Relaxed crystal structures

CuZnSn (F-43m), relaxed in r2SCAN:
{"group": "F-43m", "cell": {"a": 6}, "sites": [["Zn", "4b", 0.5, 0.5, 0.5], ["Cu", "4c", 0.25, 0.25, 0.25], ["Sn", "4a", 0, 0, 0]]}
